Relaxed structures from a DFT study of gaseous GeH2(SMe2); name: (dimethyl sulfide)dihydridogermanium

They can include metastable forms and fragments. An ion may have rearranged or come apart. Learned potentials proposed many of the starting structures.

The neutral form of GeH2(SMe2) (2 C, 1 Ge, 8 H and 1 S atoms, singlet), relaxed in ωB97X-D3(BJ):
12
pbc="F F F"
Ge -0.791 -2.18 -0.235
H 0.677 -1.899 -0.796
H -1.481 -1.811 -1.617
C 0.027 1.031 -1.021
S -0.891 0.19 0.271
C 0.3 0.274 1.611
H 0.163 2.082 -0.762
H 0.985 0.531 -1.167
H -0.564 0.946 -1.932
H 1.23 -0.208 1.306
H -0.13 -0.266 2.454
H 0.476 1.313 1.889

The cation of GeH2(SMe2) (2 C, 1 Ge, 8 H and 1 S atoms, charge +1, doublet), relaxed in ωB97X-D3(BJ):
12
pbc="F F F"
Ge 1.654 1.273 0.138
H 2.94 0.536 -0.253
H 1.378 2.599 -0.579
C -1.494 0.634 -0.1
S 0.021 -0.1 -0.74
C 0.192 -1.595 0.25
H -1.611 1.606 -0.58
H -2.32 -0.014 -0.39
H -1.444 0.74 0.982
H 1.151 -2.046 -0.006
H 0.145 -1.361 1.313
H -0.613 -2.271 -0.036

The anion of GeH2(SMe2) (2 C, 1 Ge, 8 H and 1 S atoms, charge -1, doublet), relaxed in ωB97X-D3(BJ):
12
pbc="F F F"
Ge 0.431 -2.756 -1.476
H 1.291 -1.392 -1.375
H -0.926 -1.978 -1.06
C -0.451 1.383 -0.683
S -0.725 1.446 1.097
C 0.25 0.009 1.578
H 0.591 1.599 -0.923
H -0.701 0.393 -1.068
H -1.093 2.138 -1.141
H -0.072 -0.873 1.021
H 0.096 -0.148 2.647
H 1.311 0.178 1.385

The neutral form of GeH(SMe2) (2 C, 1 Ge, 7 H and 1 S atoms, doublet), relaxed in ωB97X-D3(BJ):
11
pbc="F F F"
Ge 0.827 0.843 -2.145
H 1.572 -0.529 -2.479
C -0.167 1.27 0.938
S 0.836 0.019 0.131
C -0.339 -1.341 0.085
H 0.426 2.183 0.969
H -0.412 0.956 1.953
H -1.073 1.448 0.356
H 0.142 -2.152 -0.46
H -0.575 -1.665 1.1
H -1.238 -1.031 -0.447

The cation of GeH(SMe2) (2 C, 1 Ge, 7 H and 1 S atoms, charge +1, singlet), relaxed in ωB97X-D3(BJ):
11
pbc="F F F"
Ge 0.376 0.465 -2.449
H 1.786 -0.212 -2.236
C -1.404 0.762 0.358
S 0.335 0.708 -0.106
C 0.934 -0.813 0.654
H -1.847 1.612 -0.16
H -1.909 -0.161 0.079
H -1.46 0.923 1.434
H 0.358 -1.672 0.314
H 0.847 -0.696 1.734
H 1.983 -0.916 0.378

The anion of GeH(SMe2) (2 C, 1 Ge, 7 H and 1 S atoms, charge -1, triplet), relaxed in ωB97X-D3(BJ):
11
pbc="F F F"
Ge 0.179 0.712 -2.849
H 0.367 1.169 -4.388
C 0.099 1.101 1.166
S 0.424 -0.534 1.848
C -0.2 -1.532 0.484
H 0.528 1.835 1.851
H -0.975 1.277 1.075
H 0.554 1.204 0.179
H 0.022 -2.576 0.712
H -1.279 -1.408 0.375
H 0.281 -1.246 -0.453
